Relaxed crystal structures

KN3 (I4/mcm), relaxed in r2SCAN+rVV10:
{"group": "I4/mcm", "cell": {"a": 6.053, "c": 6.892}, "sites": [["K", "4a", 0, 0, 0.25], ["N", "4d", 0, 0.5, 0], ["N", "8h", 0.1374, 0.6374, 0]]}

Sr2VN3 (C2/c), relaxed in r2SCAN+rVV10:
{"group": "C2/c", "cell": {"a": 5.676, "b": 10.935, "c": 12.262, "beta": 90.96}, "sites": [["Sr", "8f", 0.245, 0.1111, 0.4232], ["Sr", "8f", 0.2442, 0.1979, 0.8532], ["V", "8f", 0.2436, 0.4986, 0.3359], ["N", "4e", 0, 0.0226, 0.25], ["N", "4e", 0, 0.557, 0.25], ["N", "8f", 0.2189, 0.3402, 0.3664], ["N", "8f", 0.2375, 0.0897, 0.046]]}

Sr5Ge2N6 (C2/c), relaxed in r2SCAN+rVV10:
{"group": "C2/c", "cell": {"a": 10.352, "b": 6.517, "c": 13.53, "beta": 100.29}, "sites": [["Sr", "4e", 0, 0.1219, 0.25], ["Sr", "8f", 0.0586, 0.2344, 0.997], ["Sr", "8f", 0.1555, 0.4113, 0.7158], ["Ge", "8f", 0.223, 0.3749, 0.4239], ["N", "8f", 0.056, 0.4614, 0.3727], ["N", "8f", 0.1481, 0.0424, 0.648], ["N", "8f", 0.2171, 0.073, 0.4361]]}
